Relaxed surfaces of AgLa5S8 (I-4)

Miller indices refer to the conventional cell with roughly a = 8.7 Å, c = 8.7 Å. A slab's termination, or an adsorbate's site, needn't be the most stable one. Unless it was free, the lattice is the bulk crystal's, which may come from another functional.

A (112) slab (3 Ag, 15 La and 24 S atoms), relaxed in r2SCAN+rVV10 with the first 18 atoms held:
42
Lattice="7.5258 0 0 0 12.2432 0 0 0 26.16" pbc="T T F"
S 0.976 4.534 11.109
S 4.596 10.707 11.218
S 3.45 2.374 11.381
S 7.062 0.634 11.484
S 2.008 7.709 11.847
S 5.714 7.658 12.018
La 7.494 9.9 12.361
La 3.667 5.396 12.466
La 1.15 2.344 13.205
S 5.93 3.748 13.154
La 4.834 0.726 13.3
S 2.119 11.609 13.331
Ag 7.412 6.122 13.723
La 3.649 9.182 13.723
S 5.956 10.656 14.67
S 2.049 4.585 14.779
S 0.904 8.495 14.942
S 4.515 6.756 15.045
S 5.726 8.916 8.049
S 1.869 6.362 8.061
S 4.378 1.421 8.364
S 0.452 1.751 8.358
La 2.473 3.633 8.829
La 6.251 11.563 8.911
Ag 2.358 0.079 9.163
La 3.485 8.354 9.486
La 7.294 7.076 9.608
S 1.125 10.11 9.648
S 4.787 5.433 9.695
La 6.122 2.976 10.134
S 7.194 1.719 15.734
La 5.195 4.02 15.941
S 3.454 1.454 16.056
La 1.236 11.384 16.068
La 6.115 8.511 16.738
La 2.295 6.916 16.777
S 3.443 9.573 16.905
Ag 5.072 11.877 16.932
La 1.502 3.257 17.226
S 7.277 5.607 17.315
S 3.572 4.804 18.143
S 7.064 10.672 18.125

A (121) slab (6 Ag, 30 La and 48 S atoms), relaxed in r2SCAN+rVV10 with the first 34 atoms held:
84
Lattice="12.3127 0 0 0.1387 15.051 0 0 0 26.2627" pbc="T T F"
S 10.154 3.584 11.132
S 10.224 11.109 11.132
S 6.093 2.22 11.361
S 7.955 6.084 11.442
S 6.163 9.746 11.361
S 8.024 13.61 11.442
S 0.77 0.841 11.859
S 0.839 8.366 11.859
S 0.928 4.66 11.988
S 0.997 12.185 11.988
La 3.164 2.485 12.289
La 10.895 6.323 12.334
La 3.234 10.01 12.289
La 10.964 13.848 12.334
S 9.293 1.118 13.141
S 4.806 4.698 13.112
S 9.363 8.643 13.141
S 4.875 12.224 13.112
Ag 6.226 0.056 13.219
La 7.712 3.823 13.214
Ag 6.295 7.582 13.219
La 7.782 11.348 13.214
La 11.687 2.634 13.633
La 11.756 10.16 13.633
La 2.478 6.333 13.739
La 2.547 13.859 13.739
S 10.015 4.8 14.634
S 10.084 12.325 14.634
S 3.998 1.094 14.672
S 4.067 8.62 14.672
S 12.319 7.256 14.902
S 12.388 14.782 14.902
S 1.799 3.594 14.983
S 1.868 11.12 14.983
S 2.34 0.353 7.636
S 2.587 7.873 7.573
S 12.036 11.683 7.914
Ag 1.343 9.898 8.161
S 7.128 3.219 8.415
S 7.319 10.74 8.419
S 7.017 14.551 8.391
S 6.986 6.978 8.46
La 4.713 1.307 8.688
La 4.908 8.937 8.7
La 9.538 12.514 8.735
La 9.089 5.074 8.943
La 1.417 13.43 9.32
S 3.132 3.74 9.51
S 10.945 7.084 9.488
S 3.379 11.191 9.53
Ag 1.459 1.651 9.571
S 10.984 14.769 9.579
La 1.53 6.498 9.683
La 8.457 1.166 10.181
La 5.521 5.044 10.171
La 8.608 8.834 10.197
La 5.709 12.663 10.168
S 3.93 14.811 10.937
S 3.907 7.325 10.976
S 7.122 13.486 15.288
La 9.505 0.061 15.838
La 9.571 7.634 15.915
S 7.244 9.629 15.885
La 4.63 3.732 15.988
S 7.037 5.691 16.018
S 7.236 2.127 16.086
La 4.732 11.449 16.136
Ag 12.234 12.474 16.437
Ag 0.117 5.047 16.494
La 1.603 1.236 16.737
S 11.19 2.267 16.743
S 3.073 6.136 16.73
S 3.098 13.744 16.707
La 1.487 8.837 16.77
S 11.082 9.845 16.805
La 5.312 7.74 16.982
La 9.136 4.007 17.217
La 5.578 15.019 17.166
La 8.728 11.747 17.251
S 10.614 6.111 18.036
S 10.5 13.665 18.027
S 3.845 2.166 18.132
S 3.731 9.669 18.142
S 6.259 12.548 18.347

A (110) slab (4 Ag, 20 La and 32 S atoms), relaxed in r2SCAN+rVV10 with the first 18 atoms held:
56
Lattice="7.5258 0 0 -2.6599 14.2434 0 0 0 27.8832" pbc="T T F"
S 2.816 2.505 12.405
S 3.89 6.175 12.354
S 5.249 9.627 12.405
S -1.203 13.297 12.354
La 1.199 4.818 13.216
La 3.632 11.94 13.216
S 5.294 0.392 13.307
S 0.201 7.514 13.307
Ag 4.979 3.561 13.942
Ag -0.113 10.683 13.942
S 0.351 2.239 14.576
S 2.784 9.361 14.576
La 2.579 0.423 14.668
La 5.012 7.545 14.668
S -0.848 5.266 15.478
S 2.858 5.437 15.529
S 1.585 12.388 15.478
S -2.235 12.559 15.529
S 0.163 12.767 8.385
S 5.238 5.695 8.504
La -0.22 3.969 8.819
La 2.254 10.977 8.755
Ag -1.937 14.052 8.814
S 1.745 2.017 9.314
S 4.204 9.146 9.323
S 5.47 1.915 9.4
S 0.396 9.009 9.37
S 3.796 12.971 10.109
La 3.725 4.101 10.247
S 1.352 5.825 10.231
La -1.346 11.122 10.245
La 3.758 0.08 10.711
La -1.337 7.193 10.727
La 2.362 8.453 11.581
S 1.395 11.28 11.573
La -0.088 1.402 11.671
S 6.427 4.132 11.653
La 6.233 0.541 16.224
S 3.92 2.333 16.282
La 1.19 7.618 16.288
S -1.113 9.491 16.256
La 3.604 10.667 17.138
La 1.127 3.636 17.193
La 4.89 4.939 17.647
La -0.144 11.972 17.624
S 4.009 7.736 17.658
S 1.55 0.589 17.764
S 6.372 2.554 18.499
S 1.313 9.669 18.498
S -0.055 6.105 18.555
S 2.386 13.243 18.578
La 3.88 1.505 19.126
La -1.198 8.53 19.068
Ag 4.809 13.487 19.058
S 2.877 4.008 19.4
S 5.355 11.091 19.482

A (100) slab (3 Ag, 15 La and 24 S atoms), relaxed in r2SCAN+rVV10 with the first 16 atoms held:
42
Lattice="8.6573 0 0 0 8.7553 0 0 0 28.5438" pbc="T T F"
S 2.757 1.617 12.149
S 1.564 4.777 12.067
La 2.158 7.599 12.618
S 5.003 7.138 13.046
S 8.065 8.356 13.038
La 5.472 1.156 13.645
La 7.513 5.534 13.633
S 7.983 2.76 14.232
S 4.921 3.978 14.239
La 2.171 3.222 14.659
S 1.571 5.995 15.129
S 2.765 0.399 15.211
Ag 0 0 15.803
La 4.329 6.566 15.803
S 5.893 0.399 16.395
S 7.086 5.995 16.477
S 7.607 6.109 7.948
La 6.556 3.669 8.505
S 3.788 3.78 8.552
S 0.576 2.77 8.798
La 1.498 5.498 9.236
La 3.059 1.165 9.413
S 3.815 7.205 9.689
S 0.726 8.282 10.064
La 6.589 7.414 10.306
S 5.916 1.421 10.477
S 6.866 4.638 11.069
Ag 4.198 4.36 11.223
La 8.591 2.104 11.464
La 6.474 3.213 16.888
S 3.701 3.913 17.205
S 0.586 2.706 17.371
La 3.087 1.17 18.141
La 1.364 5.417 18.269
S 3.741 7.118 18.574
La 6.547 7.578 18.788
S 0.588 8.399 19.073
S 5.78 1.503 19.541
S 7.248 4.825 19.649
Ag 4.732 4.045 19.786
La 8.486 2.284 20.08
S 2.293 3.427 20.342

A (121) slab (3 Ag, 15 La and 24 S atoms), relaxed in r2SCAN+rVV10 with the first 16 atoms held:
42
Lattice="7.5258 0 0 -0.1134 12.3122 0 0 0 26.1812" pbc="T T F"
S 2.703 6.119 11.279
S 6.348 7.945 11.361
S 4.131 0.808 11.777
S 0.311 0.93 11.907
La 2.465 3.187 12.207
La 6.082 10.882 12.252
S 0.237 4.808 13.031
Ag 4.866 6.271 13.137
La 1.086 7.723 13.133
S 3.776 9.329 13.06
La 2.238 11.708 13.552
La 6.149 2.465 13.658
S 3.849 4.034 14.591
S 0.087 10.016 14.552
S 5.136 12.298 14.82
S 1.368 1.811 14.902
S 4.465 2.339 7.609
S 1.715 7.129 8.312
S 5.441 6.877 8.355
La 3.549 4.779 8.622
La 7.297 9.027 8.815
S 1.164 3.169 9.364
S 5.32 10.927 9.369
Ag 3.048 1.415 9.505
La 6.202 1.51 9.571
La 7.372 5.531 10.191
La 3.654 8.516 10.152
S 5.156 3.844 10.841
S 1.31 10.061 10.912
S 6.479 7.062 15.151
S 2.767 7.219 15.795
La 4.751 9.557 15.814
La 1.113 4.687 16.124
Ag -0.049 12.188 16.399
S 6.293 2.996 16.566
S 2.518 11.102 16.645
La 3.706 1.553 16.687
La 4.967 5.433 17.026
La 0.676 8.681 17.174
S 6.253 10.455 17.924
S 2.907 3.783 18.065
S 7.399 6.213 18.237

A (323) slab (6 Ag, 30 La and 48 S atoms), relaxed in r2SCAN+rVV10 with the first 32 atoms held:
84
Lattice="12.3127 0 0 0.0693 14.3711 0 0 0 28.086" pbc="T T F"
S 5.318 1.196 12.13
S 11.385 8.396 12.271
S 12.376 14.121 12.377
S 4.358 6.888 12.498
La 0.626 10.97 12.704
La 3.678 3.892 12.765
S 8.455 5.667 12.787
S 8.315 12.822 12.849
Ag 12.174 2.549 12.927
La 4.6 9.729 12.925
S 7.507 8.917 13.267
La 2.992 14.348 13.314
S 9.106 1.587 13.383
La 1.418 7.119 13.391
S 11.474 5.107 13.985
S 5.229 12.308 14.125
S 6.15 3.661 14.231
S 10.514 10.799 14.352
La 6.713 0.51 14.558
La 9.835 7.803 14.619
S 2.298 9.578 14.642
S 2.089 2.362 14.703
Ag 6.018 6.46 14.781
La 10.757 13.64 14.779
S 1.35 12.828 15.121
La 9.079 3.888 15.169
S 2.95 5.498 15.237
La 7.574 11.031 15.245
S 5.318 9.019 15.839
S 11.316 1.848 15.979
S 12.306 7.573 16.085
S 4.288 0.339 16.206
S 3.007 3.636 7.994
S 3.756 13.344 8.361
S 11.664 0.718 8.509
S 0.116 6.097 8.628
S 4.907 7.988 8.587
La 0.532 3.193 9.124
La 4.588 1.626 9.219
La 4.035 10.593 9.212
La 2.945 6.197 9.395
S 7.432 0.936 9.574
Ag 0.081 8.341 9.746
La 1.301 13.547 9.705
S 9.11 7.895 9.801
S 5.386 4.468 10.347
S 11.381 11.67 10.271
S 6.319 10.623 10.636
La 9.93 0.17 10.701
S 10.358 3.098 10.685
La 6.643 7.187 10.741
S 2.295 1.63 10.887
S 2.253 8.957 10.927
Ag 6.651 13.254 10.876
La 10.757 5.854 11.056
La 9.164 10.295 11.364
S 1.366 4.956 11.517
La 7.528 3.124 11.555
S 3.011 12.046 11.587
Ag 0.145 10.339 16.33
S 8.474 13.539 16.439
La 0.527 4.415 16.523
S 8.205 6.359 16.503
La 3.749 11.503 16.48
La 4.394 3.364 16.614
La 1.377 0.57 17.033
S 7.243 2.541 17.171
La 2.662 7.715 17.224
S 9.307 9.541 17.284
Ag 6.213 14.086 17.99
La 6.786 8.441 18.134
S 6.305 11.326 18.1
S 11.439 13.453 18.13
S 10.272 4.272 18.156
S 5.092 5.976 18.2
S 2 10.258 18.188
La 9.65 1.364 18.253
S 2.21 2.852 18.259
La 10.799 7.148 18.48
La 9.011 12.08 18.805
La 7.537 4.855 18.866
S 1.02 6.188 18.873
S 8.009 14.341 19.933
S 8.437 7.151 20.093

A (213) slab (5 Ag, 25 La and 40 S atoms), relaxed in r2SCAN+rVV10 with the first 27 atoms held:
70
Lattice="7.5258 0 0 -2.5464 18.7069 0 0 0 28.5121" pbc="T T F"
S -1.642 17.293 12.048
S -0.428 8.024 12.205
La 1.12 1.759 12.538
S 1.969 15.605 12.481
S -0.497 13.423 12.633
La 1.103 5.716 13.052
S 3.384 0.273 13.528
Ag 4.866 2.711 13.634
S 3.409 7.342 13.701
S 4.441 10.6 13.821
La 3.583 17.611 13.845
La 2.401 12.848 13.908
S 0.621 10.582 13.998
La -0.259 16.041 14.246
S 5.883 5.273 14.379
S 4.552 14.711 14.536
S 1.969 3.586 14.811
La 6.1 8.447 14.869
S 7.029 1.404 14.963
La -1.443 12.404 15.382
S 0.838 6.96 15.858
Ag 2.32 9.399 15.965
S 0.863 14.03 16.031
La 2.401 0.829 16.239
La 3.583 5.591 16.176
S 1.895 17.288 16.151
S -1.925 17.27 16.329
S 6.881 1.8 8.133
S 5.747 5.206 8.805
La 0.786 4.163 9.223
S 2.857 16.048 9.171
S -0.722 15.697 9.255
La 4.91 17.953 9.311
Ag -0.277 8.37 9.571
S 2.26 1.269 9.78
La 4.874 2.644 9.792
S 0.661 10.902 9.761
S 4.578 8.921 10.084
S 1.83 6.686 10.247
La 1.206 13.794 10.185
Ag 4.781 14.561 10.278
La 0.982 17.584 10.72
La 4.813 6.324 11.242
S 3.548 12.533 11.194
S 5.925 0.514 11.375
La 6.004 10.936 11.503
S 6.925 3.849 11.621
La 2.263 9.396 11.6
S 3.087 3.931 11.704
La -0.25 4.126 16.577
S 3.257 11.954 16.678
S 4.592 2.73 16.867
S -0.556 10.238 17.151
La 3.633 14.961 17.181
S 4.41 8.156 17.266
La 6.22 0.375 17.542
S 0.932 2.05 18.359
La 0.965 12.374 18.441
S -1.661 13.352 18.362
La -0.029 7.799 18.542
S 5.544 5.313 18.842
S 1.877 5.466 18.793
La 4.674 10.806 18.78
La 3.461 3.085 19.312
Ag 1.785 16.784 19.485
S 4.201 0.461 19.553
S 2.091 9.611 19.575
S 2.315 14.48 19.625
La 3.789 7.326 19.861
S 5.892 8.923 20.572

A (103) slab (4 Ag, 20 La and 32 S atoms), relaxed in r2SCAN+rVV10 with the first 23 atoms held:
56
Lattice="8.6573 0 0 4.3286 13.7039 0 0 0 26.1287" pbc="T T F"
S 9.331 2.19 11.016
S 7.086 12.277 11.029
La 9.801 10.711 11.07
S 4.921 5.55 11.168
S 10.221 7.864 11.231
La 6.487 2.742 11.316
La 4.329 13.098 11.355
S 3.737 2.586 12.168
La 7.513 6.621 12.449
S 3.655 10.668 12.778
Ag 4.329 0.093 13.429
S 10.228 5.351 13.364
La 6.499 10.41 13.351
S 7.093 0.782 13.618
La 1.144 2.508 13.835
S 7.086 4.073 13.794
S 5.003 7.69 13.781
S 9.249 11.05 13.934
S 5.893 13.364 13.997
La 4.329 4.894 14.121
La 10.815 8.242 14.082
S 8.065 8.086 14.933
La 11.842 12.122 15.214
S 6.175 8.025 7.66
La 11.131 13.175 7.974
S 2.654 6.58 8.099
S 9.101 10.997 8.094
S 6.22 2.395 8.27
S 2.791 3.366 8.273
S 5.251 13.589 8.262
Ag 8.817 2.585 8.42
La 5.247 5.321 8.399
La 8.845 7.817 8.704
Ag 3.802 8.593 8.745
La 6.323 10.781 8.707
S 3.583 10.927 9.405
La 3.238 1.115 9.712
S 7.966 5.31 9.771
S 10.257 13.621 10.541
La 2.116 4.939 10.567
S 7.215 9.057 10.855
S 3.524 2.381 15.649
La 6.564 2.192 16.181
S 2.82 6.46 16.215
S 6.068 10.786 16.23
S 11.538 9.61 16.53
S 9.027 3.703 16.618
La 5.425 7.884 16.633
La 6.766 13.512 16.573
La 8.801 10.05 16.91
S 5.534 4.798 16.989
S 9.48 12.953 16.951
S 8.475 0.365 17.145
Ag 8.439 6.072 17.06
La 2.819 4.275 17.633
S 7.613 8.007 18.392
